Relaxed surfaces of BMn2Pd2 (P4/mmm)

Miller indices refer to the conventional cell with roughly a = 4.0 Å, c = 4.1 Å. A slab's termination, or an adsorbate's site, needn't be the most stable one. Unless it was free, the lattice is the bulk crystal's, which may come from another functional.

A (001) slab (8 B, 16 Mn and 16 Pd atoms, net moment 1.3 μB), relaxed in r2SCAN with the first 20 atoms held:
40
Lattice="5.8054 0 0 0 5.8054 0 0 0 28.4278" pbc="T T F"
B 0 0 11.182
Mn 1.451 1.451 11.182
Mn 4.354 1.451 11.182
B 2.903 2.903 11.182
Mn 1.451 4.354 11.182
Mn 4.354 4.354 11.182
Pd 0 0 13.203
Pd 2.903 0 13.203
Pd 0 2.903 13.203
Pd 2.903 2.903 13.203
B 0 0 15.224
Mn 1.451 1.451 15.224
Mn 4.354 1.451 15.224
B 2.903 2.903 15.224
Mn 1.451 4.354 15.224
Mn 4.354 4.354 15.224
Pd 0 0 17.246
Pd 2.903 0 17.246
Pd 0 2.903 17.246
Pd 2.903 2.903 17.246
B 0 0 6.954
B 2.902 2.902 6.954
Mn 1.451 1.451 7.339
Mn 4.354 4.354 7.342
Mn 4.354 1.451 7.357
Mn 1.451 4.354 7.357
Pd 2.902 0.001 9.225
Pd 0.001 2.902 9.225
Pd 2.904 2.904 9.158
Pd 5.805 5.804 9.158
Mn 1.451 1.451 18.71
Mn 4.354 4.354 19.032
Mn 4.354 1.451 19.155
Mn 1.451 4.354 19.154
B 0.849 0.85 20.664
B 2.053 2.053 20.664
Pd 2.797 0.104 20.875
Pd 0.105 2.799 20.875
Pd 3.344 3.343 21.289
Pd 5.364 5.365 21.289

A (112) slab (14 B, 28 Mn and 28 Pd atoms, net moment 0.2 μB), relaxed in r2SCAN with the first 26 atoms held:
70
Lattice="5.8054 0 0 0 14.1481 0 0 0 27.5492" pbc="T T F"
Pd 0 3.465 12.116
Pd 2.903 3.465 12.116
B 2.903 7.002 12.116
Pd 0 10.539 12.116
Pd 2.903 10.539 12.116
B 2.903 14.076 12.116
Mn 1.451 5.811 12.945
Mn 4.354 5.811 12.945
Mn 1.451 12.885 12.945
Mn 4.354 12.885 12.945
Pd 0 1.083 13.775
Pd 2.903 1.083 13.775
B 0 4.62 13.775
Pd 0 8.157 13.775
Pd 2.903 8.157 13.775
B 0 11.694 13.775
Mn 1.451 3.429 14.604
Mn 4.354 3.429 14.604
Mn 1.451 10.503 14.604
Mn 4.354 10.503 14.604
B 2.903 2.237 15.433
Pd 0 5.774 15.433
Pd 2.903 5.774 15.433
B 2.903 9.312 15.433
Pd 0 12.849 15.433
Pd 2.903 12.849 15.433
Mn 4.407 13.437 8.44
Mn 1.598 13.661 8.479
Pd 1.48 2.224 8.622
B 2.922 11.897 8.594
Pd 4.19 2.013 8.693
B 0.006 0.83 9.518
Mn 4.431 10.724 9.735
Mn 1.445 10.761 9.693
B 0.024 9.077 10.02
B 5.769 2.488 10.117
B 2.865 2.706 10.09
Mn 1.376 4.512 10.123
Mn 4.401 4.46 10.076
Pd 2.915 6.612 10.144
Pd 5.802 6.849 10.166
Pd 2.942 12.765 10.596
Pd 0.044 13.073 10.607
Mn 1.46 1.233 11.256
Mn 4.395 1.22 11.353
Mn 1.472 8.495 11.496
Mn 4.347 8.483 11.51
Mn 4.396 0.846 15.908
Mn 4.443 7.981 16.113
Mn 1.399 7.963 16.19
Mn 1.308 0.947 16.277
Pd 5.761 3.243 16.977
Pd 2.961 3.419 17.14
Pd 0.073 10.374 17.084
Pd 3.029 10.429 17.156
Mn 1.398 5.497 17.645
Mn 4.293 5.726 17.613
Mn 1.577 12.586 17.681
Mn 4.499 12.703 17.705
B 5.173 1.339 17.773
B 4.48 9.279 18.134
Pd 3.13 0.728 18.265
Pd 2.935 7.926 18.428
Pd 0.05 7.764 18.451
Pd 0.523 0.447 19.074
B 3.438 4.342 19.193
Mn 1.532 2.987 19.291
Mn 4.529 2.524 19.572
Pd 5.471 4.96 19.698
Pd 2.341 5.775 19.979

A (212) slab (16 B, 32 Mn and 32 Pd atoms, net moment 0.1 μB), relaxed in r2SCAN with the first 26 atoms held:
80
Lattice="9.1791 0 0 3.6716 10.9216 0 0 0 25.1513" pbc="T T F"
Pd 7.343 2.207 11.217
B 3.672 4.937 11.217
Mn 8.261 4.937 11.217
Pd 9.179 7.668 11.217
B 5.507 10.398 11.217
Mn 10.097 10.398 11.217
Mn 9.179 0.094 11.896
Pd 10.097 2.824 11.896
Mn 11.015 5.555 11.896
Pd 11.933 8.285 11.896
Mn 2.754 0.711 12.576
B 7.343 0.711 12.576
Pd 3.672 3.441 12.576
Mn 4.59 6.172 12.576
B 9.179 6.172 12.576
Pd 5.507 8.902 12.576
Mn 5.507 1.328 13.255
Pd 6.425 4.058 13.255
Mn 7.343 6.789 13.255
Pd 8.261 9.519 13.255
B 3.672 1.945 13.935
Mn 8.261 1.945 13.935
Pd 9.179 4.676 13.935
B 5.507 7.406 13.935
Mn 10.097 7.406 13.935
Pd 11.015 10.136 13.935
Pd 3.243 7.793 7.407
Mn 5.02 9.917 7.683
Pd 8.287 4.14 7.828
Pd 10.321 9.674 7.856
Mn 9.108 6.886 8.03
B 5.121 7.526 8.118
B 2.146 6.242 8.153
Mn 8.046 10.733 8.316
Pd 5.143 3.303 8.396
Mn 6.409 5.702 8.452
Pd 6.998 8.324 8.462
Mn 6.718 1.307 8.69
B 3.781 1.774 8.709
B 9.009 8.865 9.26
Mn 9.325 2.391 9.439
B 7.133 3.539 9.359
Pd 10.315 5.052 9.407
Pd 3.879 5.987 9.379
Pd 12.34 10.698 9.361
Pd 2.16 0.709 9.574
Mn 11.143 8.009 9.606
Mn 2.838 3.28 10.002
Mn 4.681 8.645 10.066
Pd 4.686 1.432 10.639
Mn 7.453 9.628 10.717
Mn 5.642 4.271 10.769
Pd 6.472 6.882 10.78
Mn 1.779 2.715 14.521
Pd 2.697 5.496 14.493
Mn 3.569 8.186 14.596
Pd 4.653 10.9 14.626
Mn 6.391 8.896 15.123
Mn 4.554 3.431 15.151
Pd 3.889 0.374 15.308
Pd 5.43 5.882 15.307
B 9.484 10.351 15.393
Pd 6.39 1.506 15.812
Pd 8.04 6.921 15.791
Mn 7.395 4.15 15.915
B 9.819 4.197 15.891
Pd 10.494 8.499 16.239
Pd 9.308 2.237 16.512
Mn 11.79 10.726 16.485
B 1.109 0.365 16.831
Pd 2.493 4.119 16.909
Mn 3.27 6.735 16.914
B 6.188 10.413 16.885
B 4.475 4.911 16.977
Pd 4.499 9.048 16.968
Mn 8.137 9.299 17.027
Mn 9.878 6.048 17.149
Mn 2.878 1.624 17.389
Mn 6.052 6.975 17.515
Pd 5.144 3.15 17.601

A (001) slab (16 B, 32 Mn and 32 Pd atoms, net moment 1.6 μB), relaxed in r2SCAN:
80
Lattice="5.8054 0 0 0 11.6108 0 0 0 30.4489" pbc="T T F"
Pd 0.041 0.994 7.102
Pd 2.862 1.909 7.102
Pd 5.222 3.508 7.919
Pd 3.486 11.006 7.919
B 3.134 3.216 8.551
B 5.574 11.297 8.551
B 5.704 5.604 8.825
B 3.004 8.91 8.825
Mn 1.451 1.451 9.235
Mn 1.451 7.257 9.314
Mn 4.354 1.451 9.412
Mn 4.354 7.257 9.418
Mn 1.506 4.38 9.464
Mn 1.396 10.134 9.464
Mn 4.122 4.579 9.857
Mn 4.586 9.934 9.857
Pd 0.077 0.138 11.09
Pd 2.826 2.765 11.09
Pd 0.063 5.834 11.172
Pd 2.839 8.68 11.172
Pd 5.793 2.918 11.278
Pd 2.916 11.595 11.278
Pd 2.807 5.953 11.448
Pd 0.096 8.561 11.448
B 2.916 2.927 13.113
B 5.792 11.587 13.113
Mn 1.433 4.346 13.225
Mn 4.334 4.383 13.156
B 5.797 5.805 13.215
B 2.911 8.709 13.215
Mn 4.374 10.13 13.156
Mn 1.469 10.168 13.225
Mn 1.451 1.451 13.308
Mn 4.354 1.451 13.264
Mn 4.354 7.257 13.384
Mn 1.451 7.257 13.494
Pd 2.893 2.939 15.171
Pd 5.8 2.927 15.185
Pd 0.009 11.575 15.171
Pd 2.908 11.587 15.185
Pd 2.898 5.781 15.264
Pd 5.796 5.769 15.277
Pd 0.005 8.732 15.264
Pd 2.912 8.744 15.277
Mn 4.354 1.451 16.955
Mn 1.451 1.451 17.065
Mn 4.354 7.257 17.14
B 0.009 -0.001 17.234
B 2.894 2.904 17.234
Mn 4.336 4.362 17.224
Mn 1.451 7.257 17.185
Mn 4.372 10.151 17.224
Mn 1.431 4.325 17.293
B 0.014 5.781 17.336
B 2.889 8.732 17.336
Mn 1.471 10.189 17.293
Pd 2.998 0.147 19.001
Pd 5.71 2.755 19.001
Pd 2.89 5.79 19.171
Pd 0.013 8.723 19.171
Pd 5.742 0.028 19.276
Pd 2.966 2.874 19.276
Pd 5.729 5.943 19.359
Pd 2.98 8.57 19.359
Mn 1.22 4.129 20.592
Mn 1.683 10.384 20.592
Mn 1.451 1.451 21.031
Mn 4.409 4.329 20.985
Mn 1.451 7.257 21.037
Mn 4.299 10.185 20.985
Mn 4.354 1.451 21.135
Mn 4.354 7.257 21.214
B 2.801 3.104 21.624
B 0.102 11.409 21.624
B 0.231 5.492 21.898
B 2.672 9.022 21.898
Pd 2.319 5.2 22.53
Pd 0.583 9.313 22.53
Pd 5.765 6.799 23.347
Pd 2.943 7.714 23.347
